Relaxed structures from a DFT study of interstitial H in amorphous InGaZnO4 of low density (4.75 g/cm³)

They can include metastable forms and reference structures, such as a clean host or a free molecule. Learned potentials proposed many of the starting structures, and made any amorphous part.

A periodic cell (Ga24HIn24O96Zn24, charge +1), relaxed in r2SCAN:
169
Lattice="13.6523 0 0 0 13.6523 0 0 0 13.6523" pbc="T T T"
Zn 7.856 5.097 0.171
O 6.176 0.569 0.273
In 12.77 12.832 0.299
In 10.988 9.577 0.386
O 9.737 5.051 0.602
O 1.742 6.515 0.626
O 12.646 10.742 0.606
O 11.495 7.65 0.672
O 8.864 9.647 0.708
In 2.058 1.839 0.788
O 6.678 3.941 1.148
O 7.555 6.994 1.068
Ga 0.61 5.169 1.198
In 5.373 7.741 1.185
Zn 9.468 13.433 1.174
Ga 7.458 10.797 1.297
O 4.125 2.052 1.462
O 1.8 3.779 1.466
O 3.541 8.765 1.499
O 11.333 13.643 1.576
Zn 4.981 0.179 1.736
Ga 2.053 7.753 1.942
O 0.456 8.601 2.055
O 3.724 12.462 2.094
O 6.135 9.896 2.243
O 8.373 12.036 2.214
Ga 13.613 10.399 2.277
Ga 9.859 4.923 2.406
O 13.604 12.355 2.409
In 4.024 10.468 2.566
O 8.985 0.99 2.651
O 13.415 5.766 2.718
In 12.321 7.581 2.667
O 1.647 1.307 2.825
Zn 10.729 1.695 2.808
Zn 8.371 7.142 2.764
Ga 6.487 4.325 2.898
O 1.813 10.706 3.021
In 1.9 12.924 3.016
In 3.326 3.267 3.096
O 10.746 3.562 3.117
O 10.39 6.612 3.055
O 5.587 7.426 3.245
O 6.176 0.295 3.274
O 8.103 5.2 3.332
O 12.108 9.767 3.262
O 4.747 4.835 3.355
Zn 12.075 13.047 3.379
Ga 7.904 13.375 3.392
O 2.457 6.719 3.463
Zn 6.704 8.993 3.855
O 12.208 1.281 4.036
Ga 4.205 6.523 4.061
In 0.399 2.298 4.251
O 6.847 3.144 4.299
O 1.899 3.762 4.443
O 8.405 8.108 4.363
Ga 5.879 1.601 4.474
In 0.865 5.585 4.516
O 4.077 1.965 4.643
O 3.808 10.056 4.698
Zn 11.209 3.841 4.942
Ga 2.077 10.661 4.881
O 12.29 7.489 5.043
In 10.236 7.066 5.131
Zn 12.502 9.601 5.115
O 2.087 12.536 5.102
O 8.129 12.848 5.127
O 13.112 4.062 5.178
O 11.42 12.542 5.175
In 7.912 4.593 5.505
O 6.369 9.459 5.686
O 9.945 5.067 5.813
O 4.075 7.213 5.768
O 0.752 9.878 5.754
Ga 9.724 12.263 5.815
Ga 4.616 9.007 6.021
O 0.308 1.134 6.08
O 5.888 0.961 6.212
Zn 7.549 7.859 6.225
In 11.857 0.71 6.262
O 0.986 6.31 6.435
Ga 4.183 1.774 6.504
O 11.339 2.678 6.569
O 6.919 6.06 6.598
Ga 1.543 13.484 6.588
O 9.448 7.866 6.836
O 9.44 10.762 6.774
Zn 13.25 3.319 6.919
O 9.708 0.129 7.021
O 12.149 9.475 7.04
In 7.542 0.143 7.08
O 8.182 3.329 7.142
In 13.034 7.452 7.125
Zn 7.56 10.27 7.135
O 4.934 3.222 7.337
O 2.824 0.941 7.371
In 2.589 7.335 7.443
Zn 10.026 3.65 7.636
O 3.877 9.043 7.696
In 0.412 10.293 7.833
O 0.855 12.336 7.833
O 6.983 11.976 7.868
Ga 6.631 3.052 8.076
O 6.993 8.653 8.174
O 0.918 8.356 8.278
In 10.841 10.549 8.325
O 0.453 3.097 8.533
O 11.609 6.578 8.452
Ga 9.951 7.412 8.476
O 12.144 0.644 8.58
In 6.772 6.508 8.648
Zn 4.166 4.395 8.671
O 2.857 5.73 8.686
O 7.136 1.428 8.792
Zn 10.24 0.165 8.854
Zn 1.904 1.737 8.924
O 11.116 3.77 9.206
Zn 1.353 4.722 9.224
Zn 5.216 9.037 9.153
O 6.19 4.457 9.276
O 8.772 6.319 9.398
O 12.674 10.933 9.354
O 10.155 8.944 9.485
Zn 12.47 2.397 9.586
O 9.893 11.973 9.6
In 13.29 12.854 9.633
O 2.997 3.145 9.707
In 6.923 11.71 9.849
Ga 11.733 5.354 9.872
O 5.436 7.25 10.033
O 1.136 0.457 10.225
O 13.491 5.298 10.37
O 5.288 10.531 10.362
O 9.857 0.96 10.55
In 7.898 1.427 10.732
Ga 9.361 9.525 10.99
O 6.829 13.329 11.132
Zn 6.362 4.232 11.187
Ga 9.044 6.256 11.217
O 7.946 10.551 11.255
O 13.342 2.618 11.413
O 10.785 5.768 11.437
Ga 3.142 3.259 11.503
H 11.623 10.377 11.534
In 10.301 12.759 11.515
Zn 5.655 6.972 11.847
O 12.35 12.963 11.817
Ga 0.784 1.183 11.856
Ga 0.142 4.355 11.927
O 1.984 4.614 12.034
O 7.462 5.713 11.987
O 9.126 7.972 12.022
O 10.768 10.388 12.004
O 7.274 2.777 12.078
Zn 6.039 10.196 12.055
O 4.737 3.758 12.2
O 2.495 1.807 12.39
Ga 7.075 13.007 12.918
O 6.287 8.565 13.008
O 8.942 13.068 13.053
Zn 3.054 5.713 13.169
Zn 11.299 5.917 13.391
O 4.753 6.38 13.404
O 13.014 4.907 13.491
Ga 8.046 8.24 13.471
O 0.625 0.528 13.583
In 5.728 2.546 13.604
O 6.432 11.416 13.552

A periodic cell (Ga24HIn24O96Zn24, charge +1), relaxed in HSE06:
169
Lattice="13.6523 0 0 0 13.6523 0 0 0 13.6523" pbc="T T T"
Zn 7.868 5.092 0.174
O 6.15 0.569 0.27
In 10.989 9.568 0.347
In 12.777 12.828 0.308
O 9.744 5.048 0.616
O 1.725 6.512 0.631
O 12.618 10.747 0.615
O 11.489 7.658 0.675
O 8.867 9.651 0.701
In 2.049 1.838 0.804
O 7.554 6.999 1.059
O 6.682 3.932 1.151
Ga 0.604 5.164 1.208
In 5.361 7.741 1.169
Zn 9.467 13.439 1.171
Ga 7.46 10.799 1.297
O 4.113 2.06 1.47
O 1.77 3.762 1.486
O 3.538 8.768 1.501
O 11.337 13.642 1.565
Zn 4.976 0.185 1.758
Ga 2.047 7.754 1.937
O 0.453 8.601 2.039
O 3.723 12.45 2.105
O 6.133 9.917 2.248
O 8.367 12.046 2.202
Ga 13.605 10.392 2.273
Ga 9.872 4.923 2.416
O 13.606 12.34 2.411
In 4.021 10.463 2.567
O 9.004 0.976 2.672
O 13.422 5.787 2.727
In 12.319 7.592 2.666
O 1.64 1.277 2.824
Zn 10.745 1.704 2.791
Zn 8.375 7.125 2.758
Ga 6.5 4.319 2.9
O 1.811 10.698 3.026
In 1.898 12.905 3.009
In 3.343 3.273 3.094
O 10.763 3.566 3.117
O 10.399 6.614 3.059
O 5.579 7.435 3.216
O 6.198 0.312 3.277
O 4.76 4.834 3.349
O 8.113 5.19 3.329
O 12.128 9.751 3.278
O 2.464 6.707 3.444
Zn 12.078 13.052 3.376
Ga 7.917 13.367 3.402
Zn 6.699 8.999 3.856
O 12.223 1.281 4.029
Ga 4.21 6.526 4.042
In 0.416 2.279 4.244
O 6.855 3.156 4.312
O 1.907 3.746 4.422
O 8.395 8.097 4.354
Ga 5.895 1.609 4.48
In 0.882 5.563 4.504
O 4.099 1.981 4.645
O 3.815 10.062 4.693
Zn 11.237 3.849 4.942
Ga 2.087 10.666 4.88
In 10.223 7.07 5.128
O 12.26 7.502 5.068
Zn 12.534 9.588 5.13
O 2.091 12.537 5.091
O 8.134 12.829 5.133
O 13.144 4.036 5.173
O 11.406 12.568 5.188
In 7.923 4.593 5.514
O 4.074 7.217 5.744
O 6.369 9.451 5.694
O 9.948 5.068 5.786
O 0.775 9.889 5.77
Ga 9.723 12.269 5.847
Ga 4.616 9.006 6.016
O 0.314 1.121 6.072
In 11.864 0.715 6.247
O 5.897 0.951 6.207
Zn 7.535 7.849 6.22
O 0.977 6.341 6.39
Ga 4.194 1.765 6.501
O 11.354 2.67 6.567
O 6.925 6.046 6.604
Ga 1.554 13.475 6.584
O 9.436 7.856 6.832
O 9.458 10.788 6.836
Zn 13.275 3.282 6.914
O 9.68 0.142 7.032
In 7.53 0.122 7.085
In 13.034 7.456 7.126
O 12.178 9.483 7.063
O 8.187 3.347 7.156
Zn 7.575 10.262 7.178
O 4.941 3.204 7.342
O 2.833 0.935 7.364
In 2.585 7.317 7.417
Zn 10.039 3.635 7.638
O 3.859 9.024 7.679
In 0.452 10.278 7.847
O 0.886 12.322 7.83
O 6.965 11.975 7.895
Ga 6.636 3.053 8.076
O 6.965 8.642 8.176
O 0.929 8.336 8.266
In 10.896 10.549 8.354
O 0.474 3.088 8.536
O 11.61 6.605 8.464
Ga 9.95 7.437 8.475
O 12.168 0.639 8.575
O 2.85 5.707 8.638
In 6.779 6.505 8.645
Zn 4.169 4.378 8.676
O 7.127 1.423 8.783
Zn 10.265 0.162 8.851
Zn 1.926 1.726 8.94
O 11.135 3.786 9.203
Zn 1.36 4.716 9.247
Zn 5.176 9.001 9.159
O 6.197 4.452 9.275
O 8.77 6.345 9.394
O 12.746 10.919 9.368
O 10.134 8.969 9.482
Zn 12.489 2.409 9.588
O 10.047 11.991 9.631
In 13.311 12.846 9.613
O 3.011 3.137 9.729
Ga 11.731 5.373 9.877
In 6.712 11.746 9.854
O 5.434 7.219 10.024
O 1.136 0.444 10.241
O 13.483 5.286 10.382
O 5.174 10.499 10.393
O 9.822 0.972 10.533
In 7.87 1.412 10.719
Ga 9.307 9.575 10.96
O 7.869 10.579 11.147
O 6.764 13.346 11.138
Zn 6.373 4.215 11.188
Ga 9.036 6.289 11.209
O 13.349 2.607 11.428
O 10.772 5.797 11.432
Ga 3.147 3.251 11.523
H 11.566 10.383 11.513
In 10.322 12.821 11.526
Zn 5.677 6.979 11.845
O 12.352 12.982 11.849
Ga 0.781 1.167 11.872
Ga 0.143 4.343 11.935
O 1.985 4.615 12.019
O 7.471 5.709 11.985
O 9.077 8.011 11.991
O 10.725 10.385 12
O 7.273 2.753 12.072
Zn 6.019 10.196 12.062
O 4.747 3.733 12.207
O 2.479 1.815 12.412
Ga 7.065 13.021 12.917
O 6.285 8.57 13.015
O 8.93 13.106 13.034
Zn 3.021 5.765 13.131
Zn 11.301 5.912 13.389
O 4.725 6.41 13.384
O 13.018 4.9 13.496
Ga 8.044 8.248 13.475
O 6.456 11.419 13.54
O 0.636 0.513 13.597
In 5.735 2.542 13.609

A periodic cell (Ga24HIn24O96Zn24, charge +1), relaxed in r2SCAN:
169
Lattice="13.6523 0 0 0 13.6523 0 0 0 13.6523" pbc="T T T"
O 6.169 0.524 0.245
Zn 7.865 5.067 0.195
In 11.021 9.548 0.252
In 12.8 12.81 0.316
O 9.747 5.033 0.625
O 1.737 6.514 0.63
O 12.661 10.734 0.632
O 11.507 7.635 0.676
In 2.078 1.835 0.789
O 8.861 9.55 0.835
Zn 9.461 13.528 1.046
O 7.534 6.933 1.103
O 6.701 3.898 1.172
Ga 0.611 5.168 1.209
In 5.364 7.709 1.201
Ga 7.494 10.762 1.31
O 4.142 2.037 1.467
O 1.811 3.779 1.463
O 3.545 8.756 1.508
O 11.321 13.635 1.546
Zn 4.996 0.151 1.732
Ga 2.052 7.751 1.948
O 0.457 8.593 2.072
O 8.395 12.11 2.084
O 3.728 12.449 2.094
O 6.142 9.933 2.279
Ga 13.605 10.391 2.294
Ga 9.866 4.922 2.43
O 13.602 12.357 2.43
O 8.983 1.039 2.572
In 4.029 10.457 2.582
O 13.412 5.77 2.723
In 12.31 7.594 2.671
O 1.663 1.299 2.818
Zn 10.734 1.7 2.793
Zn 8.377 7.143 2.78
Ga 6.508 4.311 2.915
O 1.814 10.7 3.029
In 1.904 12.914 3.011
In 3.347 3.27 3.094
O 10.756 3.562 3.141
O 10.39 6.612 3.081
O 6.21 0.282 3.252
O 5.581 7.442 3.263
O 12.128 9.756 3.31
Ga 7.953 13.39 3.334
O 4.768 4.836 3.359
O 8.116 5.19 3.363
Zn 12.051 13.039 3.361
O 2.464 6.71 3.466
Zn 6.709 9.001 3.868
O 12.209 1.277 4.022
Ga 4.211 6.518 4.072
In 0.41 2.296 4.21
O 6.863 3.124 4.313
O 1.915 3.761 4.437
O 8.399 8.095 4.387
Ga 5.899 1.576 4.458
In 0.872 5.588 4.516
O 4.098 1.953 4.626
O 3.806 10.051 4.713
Ga 2.075 10.66 4.889
Zn 11.226 3.852 4.961
O 13.132 4.047 5.146
O 12.285 7.462 5.08
O 2.092 12.537 5.097
O 8.179 12.85 5.073
In 10.23 7.064 5.161
Zn 12.504 9.575 5.154
O 11.436 12.546 5.178
In 7.925 4.565 5.527
O 6.369 9.447 5.702
O 4.074 7.204 5.779
O 0.759 9.868 5.77
Ga 9.744 12.261 5.823
O 9.956 5.054 5.851
Ga 4.615 9.002 6.035
O 0.328 1.154 6.066
In 11.873 0.726 6.231
O 5.903 0.938 6.195
Zn 7.521 7.824 6.231
Ga 4.206 1.771 6.486
O 0.971 6.279 6.455
O 11.394 2.695 6.598
O 6.918 6.021 6.617
Ga 1.558 13.491 6.58
O 9.442 10.793 6.833
Zn 13.348 3.295 6.87
O 9.421 7.855 6.865
O 9.713 0.144 7.015
In 7.551 0.109 7.061
O 12.133 9.45 7.074
O 8.206 3.295 7.165
In 13.016 7.427 7.159
Zn 7.574 10.226 7.163
O 4.955 3.218 7.32
O 2.849 0.942 7.358
In 2.574 7.328 7.437
Zn 10.056 3.642 7.642
O 3.854 9.035 7.702
In 0.412 10.287 7.833
O 6.95 11.949 7.837
O 0.895 12.337 7.828
Ga 6.642 3.026 8.076
O 6.944 8.62 8.178
O 0.907 8.341 8.288
In 10.839 10.563 8.382
O 0.532 3.117 8.502
O 11.572 6.527 8.473
Ga 9.941 7.43 8.511
O 12.198 0.681 8.571
Zn 4.188 4.39 8.663
O 2.883 5.732 8.687
In 6.779 6.483 8.666
Zn 10.321 0.2 8.84
O 7.091 1.376 8.779
Zn 1.976 1.731 8.932
Zn 1.374 4.755 9.238
Zn 5.166 8.97 9.179
O 11.066 3.674 9.311
O 6.208 4.421 9.286
O 12.68 10.983 9.302
O 8.773 6.31 9.424
Zn 12.618 2.422 9.538
O 10.115 8.966 9.512
O 9.94 12.126 9.625
In 13.332 12.871 9.615
O 3.056 3.132 9.712
In 6.721 11.66 9.802
Ga 11.697 5.312 9.899
O 5.434 7.198 10.06
O 1.163 0.477 10.224
H 10.176 2.244 10.271
O 9.817 1.335 10.364
O 13.468 5.257 10.356
O 5.145 10.466 10.401
In 7.77 1.346 10.737
Ga 9.347 9.519 11.066
O 7.835 10.463 11.078
O 6.739 13.265 11.11
Zn 6.363 4.202 11.198
Ga 9.03 6.242 11.245
O 13.357 2.612 11.411
Ga 3.155 3.255 11.508
O 10.766 5.727 11.463
In 10.429 12.466 11.603
O 12.397 13.071 11.816
Ga 0.774 1.162 11.871
Ga 0.153 4.348 11.931
Zn 5.671 6.933 11.876
O 1.994 4.627 11.999
O 7.457 5.668 12.009
Zn 6.048 10.124 12.036
O 7.277 2.737 12.085
O 9.106 7.936 12.065
O 10.549 10.439 12.119
O 4.748 3.733 12.221
O 2.487 1.813 12.391
Ga 7.088 12.969 12.896
O 8.952 13.28 12.865
O 6.295 8.524 13.04
Zn 3.043 5.71 13.17
Zn 11.305 5.905 13.41
O 4.748 6.345 13.426
O 13.024 4.891 13.495
Ga 8.052 8.2 13.535
O 6.523 11.356 13.511
O 0.651 0.511 13.601
In 5.739 2.519 13.623

A periodic cell (Ga24HIn24O96Zn24, charge +1), relaxed in HSE06:
169
Lattice="13.6523 0 0 0 13.6523 0 0 0 13.6523" pbc="T T T"
O 6.151 0.524 0.233
Zn 7.869 5.066 0.197
In 11.022 9.543 0.236
In 12.808 12.81 0.322
O 9.748 5.034 0.634
O 1.719 6.51 0.636
O 12.636 10.741 0.639
O 11.505 7.645 0.677
In 2.068 1.832 0.806
O 8.86 9.552 0.837
O 7.524 6.937 1.093
Zn 9.477 13.516 1.065
O 6.698 3.889 1.17
Ga 0.604 5.161 1.221
In 5.346 7.709 1.18
Ga 7.495 10.767 1.314
O 4.13 2.042 1.471
O 1.78 3.759 1.486
O 3.541 8.76 1.51
O 11.342 13.643 1.543
Zn 4.997 0.152 1.744
Ga 2.046 7.752 1.944
O 0.454 8.594 2.059
O 8.394 12.109 2.095
O 3.729 12.438 2.105
O 6.138 9.96 2.287
Ga 13.598 10.384 2.289
Ga 9.876 4.921 2.435
O 13.608 12.341 2.431
O 9.01 1.02 2.599
In 4.027 10.453 2.585
O 13.421 5.789 2.735
In 12.309 7.6 2.669
O 1.655 1.27 2.82
Zn 10.759 1.712 2.771
Zn 8.379 7.126 2.772
Ga 6.516 4.304 2.913
O 1.813 10.692 3.034
In 1.906 12.895 3.007
In 3.362 3.273 3.092
O 10.778 3.569 3.134
O 10.396 6.612 3.08
O 5.568 7.45 3.23
O 6.231 0.302 3.25
O 12.14 9.739 3.314
Ga 7.964 13.385 3.349
O 4.777 4.834 3.352
O 8.123 5.178 3.355
O 2.47 6.699 3.448
Zn 12.065 13.047 3.364
Zn 6.702 9.003 3.865
O 12.228 1.281 4.022
Ga 4.214 6.521 4.053
In 0.43 2.278 4.212
O 6.866 3.136 4.322
O 1.925 3.746 4.419
O 8.386 8.081 4.378
Ga 5.911 1.583 4.462
In 0.891 5.567 4.507
O 4.116 1.966 4.627
O 3.804 10.055 4.711
Ga 2.077 10.664 4.888
Zn 11.256 3.858 4.954
O 13.164 4.024 5.149
O 12.25 7.479 5.101
O 2.093 12.537 5.09
O 8.18 12.842 5.086
In 10.215 7.063 5.155
Zn 12.518 9.567 5.163
O 11.42 12.573 5.191
In 7.93 4.568 5.529
O 6.363 9.441 5.702
O 9.956 5.05 5.819
O 4.07 7.207 5.755
O 0.763 9.892 5.781
Ga 9.74 12.272 5.853
Ga 4.61 8.999 6.029
O 0.331 1.14 6.066
In 11.877 0.729 6.22
O 5.908 0.932 6.19
Zn 7.512 7.82 6.229
O 0.964 6.322 6.409
Ga 4.214 1.762 6.483
O 11.403 2.685 6.593
O 6.924 6.012 6.62
Ga 1.568 13.481 6.58
Zn 13.362 3.254 6.872
O 9.416 7.841 6.86
O 9.453 10.812 6.873
O 9.687 0.151 7.034
In 7.536 0.097 7.069
O 12.145 9.46 7.094
O 8.204 3.317 7.171
In 13.012 7.437 7.155
Zn 7.572 10.232 7.18
O 4.954 3.204 7.323
O 2.854 0.938 7.352
In 2.567 7.318 7.419
Zn 10.062 3.631 7.631
O 3.842 9.015 7.688
In 0.424 10.279 7.843
O 0.921 12.325 7.832
O 6.939 11.953 7.863
Ga 6.641 3.035 8.072
O 6.93 8.614 8.169
O 0.91 8.334 8.273
In 10.863 10.563 8.406
O 0.539 3.105 8.514
O 11.575 6.544 8.48
Ga 9.942 7.444 8.507
O 12.213 0.673 8.573
O 2.866 5.714 8.646
Zn 4.184 4.379 8.665
In 6.784 6.487 8.661
Zn 10.334 0.203 8.848
O 7.08 1.383 8.768
Zn 1.992 1.723 8.945
Zn 5.146 8.959 9.178
O 11.072 3.687 9.306
O 6.207 4.424 9.282
Zn 1.376 4.744 9.262
O 12.712 10.987 9.306
O 8.768 6.333 9.423
O 10.107 8.976 9.511
Zn 12.62 2.426 9.552
O 10.007 12.131 9.646
In 13.353 12.869 9.602
O 3.062 3.127 9.733
In 6.651 11.674 9.811
Ga 11.693 5.324 9.9
O 5.435 7.184 10.045
O 1.165 0.465 10.241
H 10.149 2.278 10.234
O 9.792 1.374 10.335
O 13.457 5.243 10.37
O 5.109 10.461 10.41
In 7.759 1.354 10.714
O 7.804 10.461 11.029
Ga 9.317 9.527 11.053
O 6.757 13.271 11.109
Zn 6.364 4.191 11.197
Ga 9.02 6.255 11.239
O 13.361 2.6 11.43
Ga 3.156 3.251 11.527
O 10.754 5.742 11.457
In 10.443 12.453 11.623
O 12.393 13.059 11.847
Ga 0.778 1.151 11.885
Ga 0.147 4.336 11.941
Zn 5.69 6.953 11.867
O 1.988 4.628 11.982
O 7.458 5.662 12.004
Zn 6.041 10.14 12.044
O 7.268 2.716 12.074
O 9.072 7.947 12.053
O 10.513 10.429 12.124
O 4.753 3.712 12.227
O 2.474 1.824 12.414
Ga 7.103 12.985 12.897
O 8.968 13.266 12.878
O 6.292 8.536 13.046
Zn 3.005 5.769 13.124
Zn 11.304 5.905 13.408
O 4.714 6.383 13.393
O 13.026 4.885 13.502
Ga 8.046 8.21 13.54
O 6.55 11.368 13.505
O 0.665 0.496 13.61
In 5.742 2.513 13.624

A periodic cell (Ga24HIn24O96Zn24, charge -1), relaxed in r2SCAN:
169
Lattice="13.6523 0 0 0 13.6523 0 0 0 13.6523" pbc="T T T"
In 5.671 2.554 0.018
O 11.043 12.175 0.121
O 5.801 0.53 0.177
Zn 7.827 5.13 0.187
In 11.214 9.879 0.22
In 13.111 12.63 0.224
O 13.205 10.531 0.519
O 9.723 5.109 0.594
O 1.669 6.568 0.629
O 11.459 7.839 0.617
O 8.838 9.686 0.704
O 1.247 13.578 0.714
In 2.038 1.83 0.868
H 11.91 1.376 1.041
O 7.531 7.014 1.056
Zn 9.656 13.033 1.123
O 6.681 3.941 1.182
Ga 0.559 5.181 1.188
In 5.346 7.785 1.165
Ga 7.391 10.753 1.256
O 4.103 2.11 1.536
O 1.753 3.802 1.468
O 3.493 8.78 1.531
Zn 5.006 0.233 1.897
Ga 2.023 7.749 1.991
O 6.07 9.847 2.218
O 8.266 11.988 2.205
Ga 13.568 10.382 2.342
Zn 11.196 1.841 2.365
Ga 9.788 4.904 2.398
O 0.479 8.553 2.439
O 3.795 12.547 2.381
In 3.98 10.527 2.541
In 12.243 7.613 2.592
O 13.2 12.357 2.562
O 13.325 5.755 2.687
Zn 8.389 7.198 2.726
In 1.691 13.016 2.765
O 9.95 0.232 2.85
Ga 6.473 4.374 2.929
O 1.725 10.851 2.893
O 1.737 1.449 3.018
O 10.37 6.586 3.024
O 6.612 0.572 3.102
O 10.406 3.401 3.12
In 3.28 3.232 3.194
O 5.552 7.388 3.221
O 11.963 9.752 3.188
O 8.066 5.283 3.327
O 4.734 4.798 3.422
O 2.451 6.624 3.435
Ga 8.217 13.35 3.41
Zn 11.814 13.157 3.588
Zn 6.662 8.952 3.827
O 12.201 1.407 4.096
Ga 4.184 6.493 4.06
O 6.941 3.209 4.323
In 0.417 2.313 4.387
O 8.382 8.12 4.358
Ga 6.082 1.611 4.479
In 0.801 5.615 4.479
O 4.271 1.965 4.614
O 1.909 3.818 4.585
O 3.669 10.076 4.656
Ga 1.969 10.799 4.764
Zn 11.124 3.63 4.865
O 12.253 7.486 5.026
Zn 12.382 9.59 5.048
O 1.979 12.643 4.956
O 13.007 4.123 5.103
In 10.224 7.003 5.101
O 8.236 12.992 5.194
O 11.474 12.578 5.45
In 7.904 4.637 5.543
O 6.289 9.508 5.63
O 0.626 9.987 5.608
O 4.021 7.253 5.734
O 9.952 5.006 5.773
Ga 4.533 9.061 5.966
Ga 9.744 12.325 5.987
O 6.02 0.975 6.218
O 0.318 1.171 6.21
Zn 7.525 7.895 6.211
O 0.93 6.304 6.427
In 11.896 0.754 6.453
Ga 4.314 1.788 6.463
Ga 1.603 13.511 6.518
O 11.337 2.718 6.623
O 6.862 6.09 6.59
O 9.424 7.777 6.806
O 9.38 10.745 6.775
Zn 13.169 3.587 6.896
O 12.064 9.459 7.003
In 12.983 7.474 7.092
Zn 7.465 10.333 7.071
In 7.608 0.215 7.247
O 2.889 1.009 7.243
O 8.17 3.381 7.197
O 9.735 0.127 7.259
O 4.991 3.177 7.443
In 2.551 7.368 7.396
Zn 10.012 3.693 7.655
O 3.859 9.068 7.67
In 0.326 10.357 7.679
O 1.05 12.312 7.789
O 6.965 12.019 7.879
O 6.987 8.653 8.094
Ga 6.688 3.061 8.217
O 0.885 8.434 8.173
O 11.593 6.553 8.437
In 10.76 10.515 8.351
O 0.417 3.286 8.462
Ga 9.915 7.357 8.456
In 6.747 6.526 8.642
O 12.167 0.66 8.675
Zn 1.928 1.961 8.657
Zn 4.177 4.429 8.7
O 2.877 5.788 8.656
O 7.315 1.499 8.975
Zn 10.344 0.014 9.106
Zn 5.231 9.07 9.092
O 12.61 11.138 9.129
O 11.091 3.782 9.24
O 6.168 4.49 9.338
Zn 1.361 4.835 9.271
O 8.742 6.246 9.374
O 10.053 8.887 9.442
Zn 12.504 2.448 9.54
O 9.648 11.859 9.637
In 13.526 12.903 9.553
O 2.932 3.26 9.727
O 1.277 0.691 9.926
Ga 11.723 5.369 9.891
In 7.259 11.645 9.854
O 5.437 7.291 10.028
O 5.522 10.524 10.274
O 13.479 5.366 10.402
O 9.981 0.62 10.873
In 8.051 1.276 10.989
Ga 9.493 9.425 11.08
O 6.798 13.252 11.109
Zn 6.316 4.127 11.225
Ga 8.988 6.18 11.204
O 13.305 2.662 11.374
O 10.751 5.763 11.437
Ga 3.023 3.211 11.535
O 8.108 10.556 11.451
Ga 0.702 1.134 11.615
Zn 5.67 6.965 11.843
In 9.996 12.309 11.821
O 13.323 13.272 11.824
Ga 0.094 4.376 11.944
O 10.852 10.322 11.879
O 7.406 5.636 11.977
O 9.058 7.868 12.007
Zn 6.107 10.183 12.011
O 7.249 2.719 12.146
O 1.941 4.625 12.073
O 4.653 3.645 12.201
O 2.231 1.797 12.433
Ga 6.828 13.003 12.94
O 6.289 8.548 12.984
O 8.633 13.299 13.147
Zn 3.001 5.743 13.201
Zn 11.258 6.079 13.388
O 4.714 6.388 13.395
O 12.952 4.974 13.479
Ga 8.074 8.28 13.485
O 6.285 11.372 13.564
